Relaxed surfaces of TaSe2 (P63/mmc)

Miller indices refer to the conventional cell with roughly a = 3.4 Å, c = 12.7 Å. A slab's termination, or an adsorbate's site, needn't be the most stable one. Unless it was free, the lattice is the bulk crystal's, which may come from another functional.

A (0001) slab (4 Se and 2 Ta atoms), relaxed in RPBE:
6
Lattice="3.4561 0 0 -1.7281 2.9931 0 0 0 24.7168" pbc="T T F"
Se 1.728 0.998 6.405
Ta 0 0 8.099
Se 1.728 0.998 9.792
Se 0 1.995 14.925
Ta 0 0 16.618
Se 0 1.995 18.312

A (0001) slab with O added as an adsorbate (1 O, 16 Se and 8 Ta atoms), relaxed in RPBE with the first 12 atoms held:
25
Lattice="6.9122 0 0 -3.4561 5.9862 0 0 0 24.7168" pbc="T T F"
Se 1.728 0.998 5.128
Se 5.184 0.998 5.128
Se 0 3.991 5.128
Se 3.456 3.991 5.128
Ta 0 0 6.821
Ta 3.456 0 6.821
Ta -1.728 2.993 6.821
Ta 1.728 2.993 6.821
Se 1.728 0.998 8.514
Se 5.184 0.998 8.514
Se 0 3.991 8.514
Se 3.456 3.991 8.514
Se 0.022 2.089 13.653
Se 3.434 2.089 13.653
Se 1.728 5.044 13.652
Se -1.728 5.069 13.887
Ta 3.594 0.16 15.384
Ta 6.774 0.16 15.384
Ta 5.184 2.916 15.384
Ta 1.728 3.074 15.391
Se -1.728 5.069 16.906
Se 0.014 2.085 17.122
Se 3.442 2.085 17.122
Se 1.728 5.053 17.122
O -1.728 5.07 18.586

A (0001) slab with O added as an adsorbate (1 O, 16 Se and 8 Ta atoms), relaxed in RPBE with the first 12 atoms held:
25
Lattice="6.9122 0 0 -3.4561 5.9862 0 0 0 24.7168" pbc="T T F"
Se 1.728 0.998 5.128
Se 5.184 0.998 5.128
Se 0 3.991 5.128
Se 3.456 3.991 5.128
Ta 0 0 6.821
Ta 3.456 0 6.821
Ta -1.728 2.993 6.821
Ta 1.728 2.993 6.821
Se 1.728 0.998 8.514
Se 5.184 0.998 8.514
Se 0 3.991 8.514
Se 3.456 3.991 8.514
Se -0.087 2.046 13.637
Se 3.543 2.046 13.637
Se -1.728 4.888 13.637
Se 1.728 4.988 13.691
O 1.728 0.998 15.401
Ta -1.728 2.993 15.39
Ta 1.728 2.996 15.396
Ta 0.002 5.985 15.396
Ta 3.454 5.985 15.396
Se 1.728 4.988 17.099
Se -0.091 2.048 17.152
Se 3.547 2.048 17.152
Se -1.728 4.883 17.152

A (0001) slab with O2H added as an adsorbate (1 H, 2 O, 16 Se and 8 Ta atoms), relaxed in RPBE with the first 12 atoms held:
27
Lattice="6.9122 0 0 -3.4561 5.9862 0 0 0 24.7168" pbc="T T F"
Se 1.728 0.998 5.128
Se 5.184 0.998 5.128
Se 0 3.991 5.128
Se 3.456 3.991 5.128
Ta 0 0 6.821
Ta 3.456 0 6.821
Ta -1.728 2.993 6.821
Ta 1.728 2.993 6.821
Se 1.728 0.998 8.514
Se 5.184 0.998 8.514
Se 0 3.991 8.514
Se 3.456 3.991 8.514
Se 3.513 1.712 13.615
Se -1.654 4.736 13.621
Se 1.766 4.736 13.618
Se 0.048 1.729 13.86
Ta 1.941 2.818 15.348
Ta 5.076 2.823 15.361
Ta 3.514 5.535 15.359
Ta 0.058 5.728 15.35
Se 0.073 1.739 16.774
Se 3.508 1.708 17.092
Se -1.65 4.736 17.099
Se 1.758 4.732 17.089
O 0.341 1.885 18.697
O -0.709 1.257 19.46
H 6.582 0.367 19.617

A (0001) slab (16 Se and 8 Ta atoms), relaxed in RPBE with the first 12 atoms held:
24
Lattice="6.9122 0 0 -3.4561 5.9862 0 0 0 24.7168" pbc="T T F"
Se 1.728 0.998 5.128
Se 5.184 0.998 5.128
Se 0 3.991 5.128
Se 3.456 3.991 5.128
Ta 0 0 6.821
Ta 3.456 0 6.821
Ta -1.728 2.993 6.821
Ta 1.728 2.993 6.821
Se 1.728 0.998 8.514
Se 5.184 0.998 8.514
Se 0 3.991 8.514
Se 3.456 3.991 8.514
Se 3.466 1.686 13.644
Se -1.71 4.693 13.643
Se 1.731 4.693 13.643
Se 0.01 1.695 13.691
Ta 1.778 2.716 15.349
Ta 5.155 2.716 15.349
Ta 3.466 5.64 15.349
Ta 0.01 5.686 15.35
Se 0.01 1.695 17.006
Se 3.466 1.687 17.054
Se -1.711 4.693 17.055
Se 1.731 4.693 17.055
